Relaxed surfaces of CPm3TlNCa3Sb (P4mm)

Miller indices refer to the conventional cell with roughly a = 5.0 Å, c = 9.9 Å. A slab's termination, or an adsorbate's site, needn't be the most stable one. Unless it was free, the lattice is the bulk crystal's, which may come from another functional.

A (001) slab (2 C, 6 Ca, 2 N, 6 Pm, 2 Sb and 2 Tl atoms), relaxed in r2SCAN with the first 10 atoms held:
20
Lattice="4.9836 0 0 0 4.9836 0 0 0 33.0173" pbc="T T F"
Tl 0 0 12.73
Pm 2.492 2.492 12.902
Ca 2.492 0 15.29
Ca 0 2.492 15.29
N 2.492 2.492 15.329
Ca 2.492 2.492 17.688
Sb 0 0 17.8
Pm 2.492 0 20.271
Pm 0 2.492 20.271
C 2.492 2.492 20.309
Ca 2.492 2.492 7.728
Sb 0 0 8.044
Pm 2.492 0 10.271
Pm 0 2.492 10.271
C 2.492 2.492 10.286
Tl 0 0 22.731
Pm 2.492 2.492 22.869
N 2.492 2.492 25.184
Ca 2.492 0 25.27
Ca 0 2.492 25.27

A (100) slab (3 C, 9 Ca, 3 N, 9 Pm, 3 Sb and 3 Tl atoms), relaxed in r2SCAN with the first 10 atoms held:
30
Lattice="4.9836 0 0 0 9.9478 0 0 0 27.9391" pbc="T T F"
C 2.492 0.031 12.724
Pm 2.492 2.572 12.724
Ca 0 4.96 12.724
N 2.492 5 12.724
Ca 2.492 7.358 12.724
Pm 0 9.941 12.724
Tl 0 2.4 15.215
Ca 2.492 4.96 15.215
Sb 0 7.47 15.215
Pm 2.492 9.941 15.215
Ca 2.492 7.288 7.393
Pm 0 9.845 7.538
C 2.492 0.023 7.758
Pm 2.492 2.609 7.882
Ca 0 5.044 7.887
N 2.492 4.971 7.932
Pm 2.492 9.818 10.148
Tl 0 2.376 10.199
Ca 2.492 5.085 10.268
Sb 0 7.504 10.282
Pm 2.492 2.572 17.748
Ca 0 5.032 17.657
N 2.492 4.983 17.687
Ca 2.492 7.346 17.687
Pm 0 9.832 17.681
C 2.492 9.923 17.861
Tl 0 2.425 19.809
Sb 0 7.446 19.934
Ca 2.492 5.057 20.091
Pm 2.492 9.815 20.182

A (110) slab (3 C, 9 Ca, 3 N, 9 Pm, 3 Sb and 3 Tl atoms), relaxed in r2SCAN:
30
Lattice="7.0479 0 0 0 9.9478 0 0 0 26.0519" pbc="T T F"
Pm 2.099 0.034 8.043
Ca 2.133 4.893 8.235
Ca 6.881 7.321 9.31
C 0.273 0.023 9.382
Pm 6.886 2.612 9.507
N 0.231 4.952 9.518
Tl 3.351 2.408 9.728
Sb 3.413 7.481 9.676
Pm 5.154 9.918 11.127
Ca 5.167 5.008 11.193
Ca 1.643 5.031 11.396
Pm 1.592 9.889 11.384
C 3.612 0.02 13.026
Tl 6.956 2.426 13.026
Pm 3.518 2.591 13.026
N 3.517 4.997 13.026
Ca 3.548 7.368 13.026
Sb 6.926 7.468 13.026
Ca 1.643 5.031 14.656
Pm 1.592 9.889 14.668
Ca 5.167 5.008 14.859
Pm 5.154 9.918 14.925
Tl 3.351 2.408 16.324
Sb 3.413 7.481 16.376
Pm 6.886 2.612 16.545
N 0.231 4.952 16.534
C 0.273 0.023 16.67
Ca 6.881 7.321 16.742
Ca 2.133 4.893 17.817
Pm 2.099 0.034 18.009
